Relaxed structures: Im-3m Nb(110) on Pn-3m SiC2N4(110)

8 cells of Nb(110) on 1 of SiC2N4(110), with [001] along [001]; the film is strained by +0.8% and +0.8% in the plane and −1.3% along its normal. The learned potential PET-MAD placed the film on the substrate, for up to three pairs of terminations. DFT then relaxed up to 6 Å on each side of the interface, with the rest of the substrate held and the rest of the film rigid, and the same atoms of each slab alone.

The slab of Pn-3m SiC2N4(110) alone (16 C, 32 N and 8 Si atoms), relaxed in r2SCAN+rVV10:
56
Lattice="6.6394 0 0 0 9.3895 0 0 0 30.72" pbc="T T F"
N 1.834 4.974 6.709
C 1.459 5.056 7.826
N 1.134 5.14 9.05
N 4.663 1.501 9.932
C 5.068 2.673 10.047
N 5.552 3.739 10.118
N 5.458 6.465 10.07
Si 6.593 5.148 10.154
C 4.733 7.362 10.285
N 3.877 8.237 10.529
Si 3.689 0.442 10.683
N 2.428 1.003 11.584
N 0.524 5.235 11.745
C 1.696 0.453 12.408
C 1.457 4.982 12.47
N 0.966 0 13.216
N 2.354 4.695 13.216
Si 0 0 14.582
N 5.674 1.366 14.582
C 4.98 2.347 14.582
N 4.286 3.329 14.582
Si 3.32 4.695 14.582
N 4.286 6.061 14.582
C 4.98 7.042 14.582
N 5.674 8.024 14.582
N 0.966 0 15.948
N 2.354 4.695 15.948
C 1.66 0 16.929
C 1.66 4.695 16.929
N 2.354 0 17.911
N 0.966 4.695 17.911
Si 3.32 0 19.277
N 4.286 1.366 19.277
C 4.98 2.347 19.277
N 5.674 3.329 19.277
Si 0 4.695 19.277
N 5.674 6.061 19.277
C 4.98 7.042 19.277
N 4.286 8.024 19.277
N 2.361 0.017 20.653
N 0.973 4.698 20.656
C 1.749 4.148 21.389
C 1.424 9.296 21.393
N 2.538 3.599 22.133
N 0.468 9.25 22.128
N 5.038 7.573 23.014
N 4.699 5.174 23.057
C 4.869 6.374 23.055
Si 3.384 4.176 23.488
Si 6.324 8.599 23.466
N 5.51 0.652 24.128
C 4.828 1.678 24.096
N 4.143 2.705 24.119
N 2.232 5.381 24.19
C 1.542 6.405 24.151
N 0.858 7.435 24.168

The strained slab of Im-3m Nb(110) alone (40 Nb atoms), relaxed in r2SCAN+rVV10:
40
Lattice="6.6394 0 0 0 9.3895 0 0 0 22.4" pbc="T T F"
Nb 2.175 0.163 6.678
Nb 5.496 0.157 6.678
Nb 0.518 2.502 6.677
Nb 3.835 2.506 6.68
Nb 5.497 4.85 6.679
Nb 2.177 4.854 6.68
Nb 0.516 7.199 6.679
Nb 3.836 7.2 6.68
Nb 0.534 0.157 8.88
Nb 3.854 0.157 8.88
Nb 2.194 2.504 8.88
Nb 5.514 2.504 8.88
Nb 0.537 4.851 8.879
Nb 3.856 4.852 8.879
Nb 2.195 7.199 8.88
Nb 5.515 7.199 8.879
Nb 2.208 0.155 11.2
Nb 5.528 0.155 11.2
Nb 0.548 2.502 11.2
Nb 3.868 2.502 11.2
Nb 2.208 4.85 11.2
Nb 5.528 4.85 11.2
Nb 0.548 7.197 11.2
Nb 3.868 7.197 11.2
Nb 0.546 0.157 13.522
Nb 3.865 0.157 13.522
Nb 2.206 2.505 13.522
Nb 5.525 2.505 13.522
Nb 0.546 4.852 13.522
Nb 3.865 4.852 13.522
Nb 2.206 7.199 13.522
Nb 5.525 7.199 13.522
Nb 2.199 0.158 15.723
Nb 5.518 0.158 15.723
Nb 0.539 2.506 15.723
Nb 3.858 2.506 15.723
Nb 2.199 4.853 15.723
Nb 5.518 4.853 15.723
Nb 0.539 7.2 15.723
Nb 3.858 7.2 15.723
